Relaxed structures: Fm-3m LiCl(100) on Pnma GeSe(001)

10 cells of LiCl(100) on 3 of GeSe(001), with [021] along [100]; the film is strained by −0.1% and −4.0% in the plane and +1.7% along its normal. The learned potential PET-MAD placed the film on the substrate, for up to three pairs of terminations. DFT then relaxed up to 6 Å on each side of the interface, with the rest of the substrate held and the rest of the film rigid, and the same atoms of each slab alone.

The interface (80 Cl, 60 Ge, 80 Li and 60 Se atoms), relaxed in r2SCAN+rVV10:
280
Lattice="0 10.9043 0 -11.3563 0 0 0 0 57.6" pbc="T T F"
Ge -8.517 0.512 6.857
Ge -4.731 0.512 6.857
Ge -0.946 0.512 6.857
Se -8.52 9.196 8.137
Se -4.735 9.196 8.137
Se -0.949 9.196 8.137
Se -10.409 1.534 8.217
Se -6.623 1.534 8.217
Se -2.838 1.534 8.217
Ge -10.413 4.102 8.682
Ge -6.627 4.102 8.682
Ge -2.842 4.102 8.682
Ge -10.414 9.579 9.817
Ge -6.628 9.579 9.817
Ge -2.843 9.579 9.817
Se -8.52 3.809 10.351
Se -4.735 3.809 10.351
Se -0.949 3.809 10.351
Se -10.409 7.088 10.432
Se -6.623 7.088 10.432
Se -2.838 7.088 10.432
Ge -8.517 1.29 11.003
Ge -4.731 1.29 11.003
Ge -0.946 1.29 11.003
Ge -8.515 6.818 12.127
Ge -4.73 6.818 12.127
Ge -0.944 6.818 12.127
Se -10.41 1.612 12.689
Se -6.625 1.612 12.689
Se -2.839 1.612 12.689
Se -8.517 9.292 12.792
Se -4.732 9.292 12.792
Se -0.946 9.292 12.792
Ge -10.41 4.108 13.272
Ge -6.625 4.108 13.272
Ge -2.839 4.108 13.272
Ge -10.41 9.56 14.495
Ge -6.625 9.56 14.495
Ge -2.839 9.56 14.495
Se -8.517 3.84 14.974
Se -4.732 3.84 14.974
Se -0.946 3.84 14.974
Se -10.41 7.064 15.078
Se -6.625 7.064 15.078
Se -2.839 7.064 15.078
Ge -8.517 1.344 15.557
Ge -4.732 1.344 15.557
Ge -0.946 1.344 15.557
Ge -8.517 6.796 16.78
Ge -4.732 6.796 16.78
Ge -0.946 6.796 16.78
Se -10.41 1.612 17.26
Se -6.625 1.612 17.26
Se -2.839 1.612 17.26
Se -8.517 9.292 17.363
Se -4.732 9.292 17.363
Se -0.946 9.292 17.363
Ge -10.41 4.108 17.843
Ge -6.625 4.108 17.843
Ge -2.839 4.108 17.843
Ge -10.41 9.56 19.066
Ge -6.625 9.56 19.066
Ge -2.839 9.56 19.066
Se -8.517 3.84 19.546
Se -4.732 3.84 19.546
Se -0.946 3.84 19.546
Se -10.41 7.064 19.649
Se -6.625 7.064 19.649
Se -2.839 7.064 19.649
Ge -8.517 1.344 20.128
Ge -4.732 1.344 20.128
Ge -0.946 1.344 20.128
Ge -8.517 6.796 21.351
Ge -4.732 6.796 21.351
Ge -0.946 6.796 21.351
Se -10.41 1.612 21.831
Se -6.625 1.612 21.831
Se -2.839 1.612 21.831
Se -8.517 9.292 21.934
Se -4.732 9.292 21.934
Se -0.946 9.292 21.934
Ge -10.41 4.108 22.414
Ge -6.625 4.108 22.414
Ge -2.839 4.108 22.414
Ge -10.41 9.56 23.637
Ge -6.625 9.56 23.637
Ge -2.839 9.56 23.637
Se -8.517 3.84 24.117
Se -4.732 3.84 24.117
Se -0.946 3.84 24.117
Se -10.411 7.07 24.205
Se -6.62 7.068 24.215
Se -2.84 7.069 24.212
Ge -8.501 1.354 24.771
Ge -4.736 1.354 24.773
Ge -0.954 1.355 24.771
Ge -8.516 6.746 25.896
Ge -4.729 6.745 25.902
Ge -0.944 6.747 25.892
Se -10.401 1.611 26.468
Se -6.614 1.623 26.496
Se -2.853 1.625 26.482
Se -8.525 9.302 26.499
Se -4.734 9.294 26.528
Se -0.941 9.297 26.508
Ge -10.395 4.1 27
Ge -2.856 4.116 27.035
Ge -6.61 4.112 27.064
Ge -10.408 9.525 28.205
Ge -6.644 9.529 28.209
Ge -2.827 9.535 28.212
Se -10.409 6.94 28.507
Se -6.668 6.957 28.462
Se -2.819 6.96 28.518
Se -8.517 3.727 28.734
Se -0.937 3.694 28.67
Se -4.719 3.789 28.803
Ge -0.931 5.926 29.888
Ge -8.521 5.985 29.9
Ge -4.761 6.094 29.906
Cl -8.602 0.477 32.54
Cl -4.038 9.178 32.53
Cl -5.19 1.554 32.582
Cl -1.793 2.67 32.589
Cl -9.759 3.764 32.591
Cl -7.434 8.127 32.595
Cl -0.65 10.29 32.55
Li -2.918 0.477 32.729
Li -10.88 1.574 32.721
Li -7.477 2.636 32.731
Cl -6.337 4.804 32.655
Cl -2.9 5.917 32.75
Cl -10.839 7.068 32.726
Li -6.315 10.298 32.747
Li -4.051 3.706 32.801
Li -0.637 4.845 32.822
Li -8.591 5.943 32.8
Li -5.186 7.012 32.789
Li -1.783 8.132 32.829
Li -9.721 9.233 32.794
Li -8.596 0.485 35.174
Cl -2.918 0.471 35.213
Cl -10.869 1.566 35.213
Li -5.192 1.562 35.17
Cl -7.47 2.648 35.227
Li -1.78 2.654 35.171
Li -9.73 3.747 35.185
Li -6.326 4.828 35.217
Li -10.856 7.03 35.237
Cl -5.191 7.025 35.248
Li -7.454 8.116 35.195
Cl -9.719 9.221 35.249
Li -4.056 9.203 35.188
Cl -6.318 10.292 35.221
Li -0.646 10.302 35.181
Cl -4.058 3.734 35.258
Cl -0.636 4.835 35.269
Cl -8.585 5.931 35.255
Li -2.915 5.924 35.254
Cl -1.783 8.127 35.264
Cl -8.594 0.478 37.814
Li -2.916 0.478 37.814
Li -10.865 1.569 37.814
Cl -5.187 1.569 37.814
Li -7.458 2.659 37.814
Cl -1.78 2.659 37.814
Cl -9.729 3.75 37.814
Li -4.051 3.75 37.814
Cl -6.323 4.84 37.814
Li -0.644 4.84 37.814
Li -8.594 5.931 37.814
Cl -2.916 5.931 37.814
Cl -10.865 7.021 37.814
Li -5.187 7.021 37.814
Cl -7.458 8.111 37.814
Li -1.78 8.111 37.814
Li -9.729 9.202 37.814
Cl -4.051 9.202 37.814
Li -6.323 10.292 37.814
Cl -0.644 10.292 37.814
Li -8.594 0.478 40.398
Cl -2.916 0.478 40.398
Cl -10.865 1.569 40.398
Li -5.187 1.569 40.398
Cl -7.458 2.659 40.398
Li -1.78 2.659 40.398
Li -9.729 3.75 40.398
Cl -4.051 3.75 40.398
Li -6.323 4.84 40.398
Cl -0.644 4.84 40.398
Cl -8.594 5.931 40.398
Li -2.916 5.931 40.398
Li -10.865 7.021 40.398
Cl -5.187 7.021 40.398
Li -7.458 8.111 40.398
Cl -1.78 8.111 40.398
Cl -9.729 9.202 40.398
Li -4.051 9.202 40.398
Cl -6.323 10.292 40.398
Li -0.644 10.292 40.398
Cl -8.594 0.478 42.981
Li -2.916 0.478 42.981
Li -10.865 1.569 42.981
Cl -5.187 1.569 42.981
Li -7.458 2.659 42.981
Cl -1.78 2.659 42.981
Cl -9.729 3.75 42.981
Li -4.051 3.75 42.981
Cl -6.323 4.84 42.981
Li -0.644 4.84 42.981
Li -8.594 5.931 42.981
Cl -2.916 5.931 42.981
Cl -10.865 7.021 42.981
Li -5.187 7.021 42.981
Cl -7.458 8.111 42.981
Li -1.78 8.111 42.981
Li -9.729 9.202 42.981
Cl -4.051 9.202 42.981
Li -6.323 10.292 42.981
Cl -0.644 10.292 42.981
Li -8.594 0.478 45.564
Cl -2.916 0.478 45.564
Cl -10.865 1.569 45.564
Li -5.187 1.569 45.564
Cl -7.458 2.659 45.564
Li -1.78 2.659 45.564
Li -9.729 3.75 45.564
Cl -4.051 3.75 45.564
Li -6.323 4.84 45.564
Cl -0.644 4.84 45.564
Cl -8.594 5.931 45.564
Li -2.916 5.931 45.564
Li -10.865 7.021 45.564
Cl -5.187 7.021 45.564
Li -7.458 8.111 45.564
Cl -1.78 8.111 45.564
Cl -9.729 9.202 45.564
Li -4.051 9.202 45.564
Cl -6.323 10.292 45.564
Li -0.644 10.292 45.564
Cl -8.594 0.476 48.118
Cl -5.187 1.567 48.118
Cl -1.78 2.657 48.118
Cl -9.73 3.748 48.118
Cl -6.323 4.838 48.118
Cl -2.916 5.929 48.118
Cl -10.865 7.019 48.118
Cl -7.458 8.11 48.118
Cl -4.051 9.2 48.118
Cl -0.645 10.29 48.118
Li -2.908 0.479 48.185
Li -10.857 1.57 48.185
Li -7.45 2.66 48.185
Li -4.044 3.75 48.185
Li -0.637 4.841 48.185
Li -8.586 5.931 48.185
Li -5.179 7.022 48.185
Li -1.772 8.112 48.185
Li -9.722 9.203 48.185
Li -6.315 10.293 48.185
Li -8.59 0.477 50.568
Li -5.184 1.567 50.568
Li -1.777 2.658 50.568
Li -9.726 3.748 50.568
Li -6.319 4.839 50.568
Li -2.912 5.929 50.568
Li -10.862 7.019 50.568
Li -7.455 8.11 50.568
Li -4.048 9.2 50.568
Li -0.641 10.291 50.568
Cl -2.913 0.475 50.753
Cl -10.863 1.566 50.753
Cl -7.456 2.656 50.753
Cl -4.049 3.746 50.753
Cl -0.642 4.837 50.753
Cl -8.591 5.927 50.753
Cl -5.184 7.018 50.753
Cl -1.778 8.108 50.753
Cl -9.727 9.198 50.753
Cl -6.32 10.289 50.753

The strained slab of Fm-3m LiCl(100) alone (80 Cl and 80 Li atoms), relaxed in r2SCAN+rVV10:
160
Lattice="0 10.9043 0 -11.3563 0 0 0 0 32" pbc="T T F"
Cl -8.59 0.478 6.932
Cl -5.185 1.57 6.935
Cl -1.776 2.658 6.935
Cl -9.727 3.749 6.935
Cl -6.321 4.839 6.934
Cl -2.913 5.932 6.933
Cl -10.863 7.019 6.933
Cl -7.457 8.111 6.933
Cl -4.05 9.203 6.934
Cl -0.637 10.29 6.933
Li -2.911 0.478 7.131
Li -10.858 1.569 7.132
Li -7.452 2.659 7.129
Li -4.051 3.75 7.13
Li -0.638 4.84 7.13
Li -8.591 5.933 7.129
Li -5.185 7.022 7.13
Li -1.78 8.109 7.13
Li -9.743 9.207 7.125
Li -6.323 10.292 7.128
Li -8.588 0.48 9.491
Li -5.183 1.571 9.49
Li -1.776 2.66 9.487
Li -9.726 3.753 9.492
Li -6.321 4.842 9.489
Li -2.913 5.932 9.491
Li -10.86 7.025 9.485
Li -7.458 8.114 9.485
Li -4.05 9.203 9.491
Li -0.64 10.292 9.493
Cl -2.913 0.478 9.57
Cl -10.862 1.571 9.571
Cl -7.457 2.661 9.572
Cl -4.049 3.751 9.571
Cl -0.643 4.841 9.571
Cl -8.594 5.933 9.571
Cl -5.185 7.021 9.572
Cl -1.777 8.112 9.572
Cl -9.726 9.204 9.571
Cl -6.319 10.294 9.572
Cl -8.593 0.48 12.129
Li -2.914 0.48 12.129
Li -10.864 1.571 12.129
Cl -5.186 1.571 12.129
Li -7.457 2.661 12.129
Cl -1.779 2.661 12.129
Cl -9.728 3.752 12.129
Li -4.05 3.752 12.129
Cl -6.321 4.842 12.129
Li -0.643 4.842 12.129
Li -8.593 5.933 12.129
Cl -2.914 5.933 12.129
Cl -10.864 7.023 12.129
Li -5.186 7.023 12.129
Cl -7.457 8.114 12.129
Li -1.779 8.114 12.129
Li -9.728 9.204 12.129
Cl -4.05 9.204 12.129
Li -6.321 10.294 12.129
Cl -0.643 10.294 12.129
Li -8.593 0.48 14.712
Cl -2.914 0.48 14.712
Cl -10.864 1.571 14.712
Li -5.186 1.571 14.712
Cl -7.457 2.661 14.712
Li -1.779 2.661 14.712
Li -9.728 3.752 14.712
Cl -4.05 3.752 14.712
Li -6.321 4.842 14.712
Cl -0.643 4.842 14.712
Cl -8.593 5.933 14.712
Li -2.914 5.933 14.712
Li -10.864 7.023 14.712
Cl -5.186 7.023 14.712
Li -7.457 8.114 14.712
Cl -1.779 8.114 14.712
Cl -9.728 9.204 14.712
Li -4.05 9.204 14.712
Cl -6.321 10.294 14.712
Li -0.643 10.294 14.712
Cl -8.593 0.48 17.296
Li -2.914 0.48 17.296
Li -10.864 1.571 17.296
Cl -5.186 1.571 17.296
Li -7.457 2.661 17.296
Cl -1.779 2.661 17.296
Cl -9.728 3.752 17.296
Li -4.05 3.752 17.296
Cl -6.321 4.842 17.296
Li -0.643 4.842 17.296
Li -8.593 5.933 17.296
Cl -2.914 5.933 17.296
Cl -10.864 7.023 17.296
Li -5.186 7.023 17.296
Cl -7.457 8.114 17.296
Li -1.779 8.114 17.296
Li -9.728 9.204 17.296
Cl -4.05 9.204 17.296
Li -6.321 10.294 17.296
Cl -0.643 10.294 17.296
Li -8.593 0.48 19.879
Cl -2.914 0.48 19.879
Cl -10.864 1.571 19.879
Li -5.186 1.571 19.879
Cl -7.457 2.661 19.879
Li -1.779 2.661 19.879
Li -9.728 3.752 19.879
Cl -4.05 3.752 19.879
Li -6.321 4.842 19.879
Cl -0.643 4.842 19.879
Cl -8.593 5.933 19.879
Li -2.914 5.933 19.879
Li -10.864 7.023 19.879
Cl -5.186 7.023 19.879
Li -7.457 8.114 19.879
Cl -1.779 8.114 19.879
Cl -9.728 9.204 19.879
Li -4.05 9.204 19.879
Cl -6.321 10.294 19.879
Li -0.643 10.294 19.879
Cl -8.593 0.479 22.433
Cl -5.186 1.569 22.433
Cl -1.779 2.659 22.433
Cl -9.728 3.75 22.433
Cl -6.321 4.84 22.433
Cl -2.915 5.931 22.433
Cl -10.864 7.021 22.433
Cl -7.457 8.112 22.433
Cl -4.05 9.202 22.433
Cl -0.643 10.293 22.433
Li -2.907 0.481 22.5
Li -10.856 1.572 22.5
Li -7.449 2.662 22.5
Li -4.042 3.753 22.5
Li -0.636 4.843 22.5
Li -8.585 5.934 22.5
Li -5.178 7.024 22.5
Li -1.771 8.114 22.5
Li -9.72 9.205 22.5
Li -6.314 10.295 22.5
Li -8.589 0.479 24.883
Li -5.182 1.57 24.883
Li -1.775 2.66 24.883
Li -9.725 3.751 24.883
Li -6.318 4.841 24.883
Li -2.911 5.931 24.883
Li -10.86 7.022 24.883
Li -7.453 8.112 24.883
Li -4.046 9.203 24.883
Li -0.64 10.293 24.883
Cl -2.912 0.477 25.068
Cl -10.861 1.568 25.068
Cl -7.455 2.658 25.068
Cl -4.048 3.749 25.068
Cl -0.641 4.839 25.068
Cl -8.59 5.929 25.068
Cl -5.183 7.02 25.068
Cl -1.776 8.11 25.068
Cl -9.726 9.201 25.068
Cl -6.319 10.291 25.068
